Relaxed surfaces of KVB2O6 (Cmc21)

Miller indices refer to the conventional cell with roughly a = 7.3 Å, b = 8.4 Å, c = 9.1 Å. A slab's termination, or an adsorbate's site, needn't be the most stable one. Unless it was free, the lattice is the bulk crystal's, which may come from another functional.

A (100) slab (24 B, 12 K, 72 O and 12 V atoms), relaxed in r2SCAN with the first 36 atoms held:
120
Lattice="8.9529 0 0 0 8.2015 0 0 0 38.7106" pbc="T T F"
B 1.887 1.711 16.302
O 3.121 2.267 16.271
O 7.597 5.935 16.271
B 6.363 6.491 16.302
K 7.692 1.085 17.512
O 1.369 1.226 17.512
V 4.415 2.862 17.512
O 8.711 3.769 17.512
O 4.235 4.432 17.512
V 8.892 5.339 17.512
O 5.846 6.976 17.512
K 3.215 7.117 17.512
B 1.887 1.711 18.722
B 6.363 6.491 18.722
O 3.121 2.267 18.753
O 5.654 2.519 18.841
O 1.178 5.682 18.841
O 7.597 5.935 18.753
O 1.178 1.581 19.87
O 5.654 6.62 19.87
O 7.597 1.834 19.958
B 6.363 2.39 19.989
B 1.887 5.811 19.989
O 3.121 6.368 19.958
O 4.235 0.332 21.199
V 8.892 1.238 21.199
O 5.846 2.875 21.199
K 3.215 3.016 21.199
K 7.692 5.185 21.199
O 1.369 5.326 21.199
V 4.415 6.963 21.199
O 8.711 7.87 21.199
O 7.597 1.834 22.44
B 6.363 2.39 22.409
B 1.887 5.811 22.409
O 3.121 6.368 22.44
O 1.987 0.236 8.348
O 6.463 7.965 8.348
K 8.517 1.34 8.373
K 4.041 6.861 8.373
B 2.339 0.985 9.332
B 6.816 7.217 9.332
O 3.663 1.56 9.434
O 8.139 6.641 9.434
O 0.086 4.022 9.489
O 4.562 4.18 9.489
O 1.483 1.318 10.418
V 4.252 2.883 10.377
V 8.728 5.319 10.377
O 5.959 6.884 10.418
O 2.76 3.136 11.3
O 7.237 5.065 11.3
B 1.735 2.182 11.433
B 6.212 6.02 11.433
O 5.544 2.497 11.518
O 1.068 5.705 11.518
O 7.575 1.793 12.52
O 3.098 6.409 12.52
O 1.109 2.175 12.628
B 6.365 2.351 12.605
B 1.888 5.85 12.605
O 5.586 6.027 12.628
O 4.45 0.258 13.573
O 8.926 7.943 13.573
V 8.896 1.31 13.776
O 5.872 2.845 13.827
O 1.395 5.356 13.827
V 4.42 6.891 13.776
K 3.275 3.099 13.898
K 7.751 5.103 13.898
O 7.559 1.701 15.041
B 6.355 2.325 15.028
B 1.879 5.876 15.028
O 3.083 6.501 15.041
O 1.166 1.567 15.165
O 5.643 6.635 15.165
O 5.659 2.498 16.181
O 1.182 5.704 16.181
O 1.182 1.603 22.529
O 5.659 6.598 22.529
O 5.643 2.534 23.545
O 1.166 5.668 23.545
B 1.879 1.776 23.683
O 3.083 2.4 23.669
O 7.559 5.802 23.669
B 6.355 6.426 23.683
K 7.751 1.002 24.813
K 3.275 7.2 24.813
O 1.395 1.256 24.884
V 4.42 2.791 24.934
V 8.896 5.411 24.934
O 5.872 6.946 24.884
O 8.926 3.842 25.137
O 4.45 4.359 25.137
B 1.888 1.75 26.105
O 5.586 1.926 26.083
O 1.109 6.276 26.083
B 6.365 6.452 26.105
O 3.098 2.308 26.191
O 7.575 5.893 26.191
O 1.068 1.604 27.193
O 5.544 6.598 27.193
B 6.212 1.919 27.278
B 1.735 6.282 27.278
O 7.237 0.965 27.411
O 2.76 7.237 27.411
V 8.728 1.218 28.333
O 5.959 2.783 28.292
O 1.483 5.419 28.292
V 4.252 6.983 28.333
O 4.562 0.079 29.222
O 0.086 8.122 29.222
O 8.139 2.541 29.277
O 3.663 5.661 29.277
B 6.816 3.116 29.379
B 2.339 5.085 29.379
K 4.041 2.76 30.338
K 8.517 5.441 30.338
O 6.463 3.865 30.363
O 1.987 4.337 30.363

A (111) slab (12 B, 6 K, 36 O and 6 V atoms), relaxed in r2SCAN with the first 23 atoms held:
60
Lattice="5.5145 0 0 0.5844 10.4987 0 0 0 29.6914" pbc="T T F"
O 2.762 1.368 12.518
K 5.292 9.044 12.456
O 2.803 4.927 12.559
O 5.114 6.29 13.053
K 0.807 3.12 13.557
B 3.434 1.482 13.69
O 4.603 0.74 13.91
B 0.463 6.494 14.078
O 0.856 7.752 14.385
O 3.296 8.976 14.519
O 2.999 2.352 14.632
O 0.911 5.413 14.851
B 5.051 0.542 15.225
V 2.129 8.582 15.509
O 0.985 10.035 15.509
B 2.081 5.554 15.612
O 2.753 4.458 16.043
O 2.516 6.788 15.959
O 4.658 1.388 16.206
V 3.386 2.766 16.435
K 4.708 6.18 17.132
O 2.219 2.063 17.235
O 2.762 9.003 17.194
O 3.461 4.226 7.788
K 4.78 1.178 7.897
O 0.532 9.03 8.128
K 1.542 6.072 8.26
B 4.004 4.277 8.983
O 5.117 3.446 9.315
B 1.107 9.211 9.288
O 2.969 1.105 9.78
O 1.147 10.449 9.939
O 3.549 5.152 9.966
O 1.721 8.126 9.986
B 5.555 3.325 10.615
V 1.891 0.807 10.904
O 0.789 2.255 11.013
B 2.675 8.342 10.957
O 3.475 7.329 11.363
O 2.848 9.568 11.534
O 5.261 4.261 11.551
V 3.963 5.595 11.707
O 4.565 3.375 17.815
K 0.216 0.357 18.176
B 3.341 9.013 18.396
B 5.551 3.594 18.681
O 4.555 8.387 18.704
O 0.577 4.885 18.759
O 2.758 6.275 19.414
O 2.724 9.728 19.426
O 0.581 2.642 19.537
V 1.404 5.762 20.048
B 5.126 8.358 19.998
B 1.646 2.882 20.414
O 5.857 7.257 20.362
O 2.464 1.815 20.727
O 4.916 9.493 20.764
V 2.791 0.011 20.89
O 1.801 4.171 20.892
O 2.531 9.954 22.086
